Relaxed structures: Ni3InSn2

One point defect at a time was put into Ni3InSn2: In vacancy; Sn vacancy. The perfect cell has 36 atoms. Its lattice was held, and the atoms relaxed.

A neutral In vacancy in Ni3InSn2 (P6/mmm), 36-atom cell, relaxed in r2SCAN (our DFT code):
{"group": "P6/mmm", "cell": {"a": 9.141, "c": 8.457}, "sites": [["In", "1b", 0, 0, 0.5], ["In", "2c", "1/3", "2/3", 0], ["In", "2d", "1/3", "2/3", 0.5], ["Ni", "3f", 0, 0.5, 0], ["Ni", "3g", 0, 0.5, 0.5], ["Ni", "6l", 0.1695, 0.339, 0], ["Ni", "6m", 0.167, 0.3341, 0.5], ["Sn", "12n", 0, 0.3306, 0.2477]]}

A neutral In vacancy in Ni3InSn2 (P6/mmm), 36-atom cell, relaxed in PBEsol (our DFT code):
{"group": "P6/mmm", "cell": {"a": 9.096, "c": 8.43}, "sites": [["In", "1b", 0, 0, 0.5], ["In", "2c", "1/3", "2/3", 0], ["In", "2d", "1/3", "2/3", 0.5], ["Ni", "3f", 0, 0.5, 0], ["Ni", "3g", 0, 0.5, 0.5], ["Ni", "6l", 0.1689, 0.3377, 0], ["Ni", "6m", 0.167, 0.334, 0.5], ["Sn", "12n", 0, 0.3308, 0.2479]]}

A neutral In vacancy in Ni3InSn2 (P6/mmm), 36-atom cell, relaxed in BEEF-vdW (VASP):
{"group": "P6/mmm", "cell": {"a": 9.307, "c": 8.595}, "sites": [["In", "1b", 0, 0, 0.5], ["In", "2c", "1/3", "2/3", 0], ["In", "2d", "1/3", "2/3", 0.5], ["Ni", "3f", 0, 0.5, 0], ["Ni", "3g", 0, 0.5, 0.5], ["Ni", "6l", 0.1687, 0.3375, 0], ["Ni", "6m", 0.1672, 0.3343, 0.5], ["Sn", "12n", 0, 0.3309, 0.248]]}

A neutral In vacancy in Ni3InSn2 (P6/mmm), 36-atom cell, relaxed in r2SCAN+SOC (our DFT code):
{"group": "P6/mmm", "cell": {"a": 9.14, "c": 8.454}, "sites": [["In", "1b", 0, 0, 0.5], ["In", "2c", "1/3", "2/3", 0], ["In", "2d", "1/3", "2/3", 0.5], ["Ni", "3f", 0, 0.5, 0], ["Ni", "3g", 0, 0.5, 0.5], ["Ni", "6l", 0.1695, 0.339, 0], ["Ni", "6m", 0.167, 0.3341, 0.5], ["Sn", "12n", 0, 0.3305, 0.2477]]}

A neutral Sn vacancy in Ni3InSn2 (P6/mmm), 36-atom cell, relaxed in r2SCAN (our DFT code):
{"group": "P-62m", "cell": {"a": 9.141, "c": 8.457}, "sites": [["In", "6i", 0, 0.3308, 0.2414], ["Ni", "6i", 0, 0.8344, 0.2573], ["Ni", "12l", 0.1656, 0.6658, 0.247], ["Sn", "1b", 0, 0, 0.5], ["Sn", "2c", "1/3", "2/3", 0], ["Sn", "2d", "1/3", "2/3", 0.5], ["Sn", "3f", 0, 0.6943, 0], ["Sn", "3g", 0, 0.6635, 0.5]]}

A neutral Sn vacancy in Ni3InSn2 (P6/mmm), 36-atom cell, relaxed in PBEsol (our DFT code):
{"group": "P-62m", "cell": {"a": 9.096, "c": 8.43}, "sites": [["In", "6i", 0, 0.3311, 0.2405], ["Ni", "6i", 0, 0.8347, 0.2576], ["Ni", "12l", 0.1655, 0.6659, 0.2468], ["Sn", "1b", 0, 0, 0.5], ["Sn", "2c", "1/3", "2/3", 0], ["Sn", "2d", "1/3", "2/3", 0.5], ["Sn", "3f", 0, 0.6957, 0], ["Sn", "3g", 0, 0.6636, 0.5]]}

A neutral Sn vacancy in Ni3InSn2 (P6/mmm), 36-atom cell, relaxed in BEEF-vdW (VASP):
{"group": "P-62m", "cell": {"a": 9.307, "c": 8.595}, "sites": [["In", "6i", 0, 0.3312, 0.2419], ["Ni", "6i", 0, 0.8346, 0.2574], ["Ni", "12l", 0.1655, 0.6656, 0.247], ["Sn", "1b", 0, 0, 0.5], ["Sn", "2c", "1/3", "2/3", 0], ["Sn", "2d", "1/3", "2/3", 0.5], ["Sn", "3f", 0, 0.6945, 0], ["Sn", "3g", 0, 0.6633, 0.5]]}

A neutral Sn vacancy in Ni3InSn2 (P6/mmm), 36-atom cell, relaxed in r2SCAN+SOC (our DFT code):
{"group": "P-62m", "cell": {"a": 9.14, "c": 8.454}, "sites": [["In", "6i", 0, 0.3308, 0.2415], ["Ni", "6i", 0, 0.8344, 0.2573], ["Ni", "12l", 0.1656, 0.6659, 0.247], ["Sn", "1b", 0, 0, 0.5], ["Sn", "2c", "1/3", "2/3", 0], ["Sn", "2d", "1/3", "2/3", 0.5], ["Sn", "3f", 0, 0.6943, 0], ["Sn", "3g", 0, 0.6635, 0.5]]}
